Relaxed surfaces of Nb2SnC (P63/mmc)

Miller indices refer to the conventional cell with roughly a = 3.3 Å, c = 13.8 Å. A slab's termination, or an adsorbate's site, needn't be the most stable one. Unless it was free, the lattice is the bulk crystal's, which may come from another functional.

A (0001) slab (2 C, 4 Nb and 2 Sn atoms), relaxed in RPBE with the first 3 atoms held:
8
Lattice="3.2809 0 0 -1.6405 2.8413 0 0 0 26.4244" pbc="T T F"
Sn 0 1.894 12.034
Nb 1.64 0.947 14.39
C 0 0 15.534
Nb 0 1.894 7.417
C 0 0 8.494
Nb 1.64 0.947 9.684
Nb 0 1.894 16.681
Sn 1.64 0.947 19.23

A (0001) slab with OH added as an adsorbate (6 C, 1 H, 12 Nb, 1 O and 6 Sn atoms), relaxed in RPBE with the first 15 atoms held:
26
Lattice="0 5.6827 0 -4.9214 2.8413 0 0 0 26.4244" pbc="T T F"
Sn -1.64 0.947 5.944
Sn -3.281 3.788 5.944
Sn 0 3.788 5.944
Nb -3.281 1.894 8.493
Nb 0 1.894 8.493
Nb -1.64 4.736 8.493
C 0 0 9.64
C -1.64 2.841 9.64
C -3.281 5.683 9.64
Nb -1.64 0.947 10.784
Nb -3.281 3.788 10.784
Nb 0 3.788 10.784
Sn -3.281 1.894 13.14
Sn 0 1.894 13.14
Sn -1.64 4.736 13.14
Nb -1.64 0.946 15.475
Nb -3.282 3.788 15.522
Nb -4.921 6.631 15.522
C -4.91 2.835 16.666
C -1.64 2.855 16.663
C -3.292 5.676 16.664
Nb -3.246 1.875 17.758
Nb -0.034 1.876 17.758
Nb -1.641 4.773 17.758
O -1.64 6.629 19.123
H -1.64 6.628 20.09

A (0001) slab with OH added as an adsorbate (6 C, 1 H, 12 Nb, 1 O and 6 Sn atoms), relaxed in RPBE with the first 15 atoms held:
26
Lattice="0 5.6827 0 -4.9214 2.8413 0 0 0 26.4244" pbc="T T F"
Sn -1.64 0.947 5.944
Sn -3.281 3.788 5.944
Sn 0 3.788 5.944
Nb -3.281 1.894 8.493
Nb 0 1.894 8.493
Nb -1.64 4.736 8.493
C 0 0 9.64
C -1.64 2.841 9.64
C -3.281 5.683 9.64
Nb -1.64 0.947 10.784
Nb -3.281 3.788 10.784
Nb 0 3.788 10.784
Sn -3.281 1.894 13.14
Sn 0 1.894 13.14
Sn -1.64 4.736 13.14
Nb -1.657 0.956 15.479
Nb -3.265 3.797 15.478
Nb 0 3.77 15.478
C -0.001 0 16.572
C -1.641 2.841 16.705
C -3.281 5.683 16.705
Nb 0 1.812 17.767
Nb -3.353 1.936 17.767
Nb -1.57 4.776 17.767
O -0.001 5.682 19.213
H 0 0 20.181
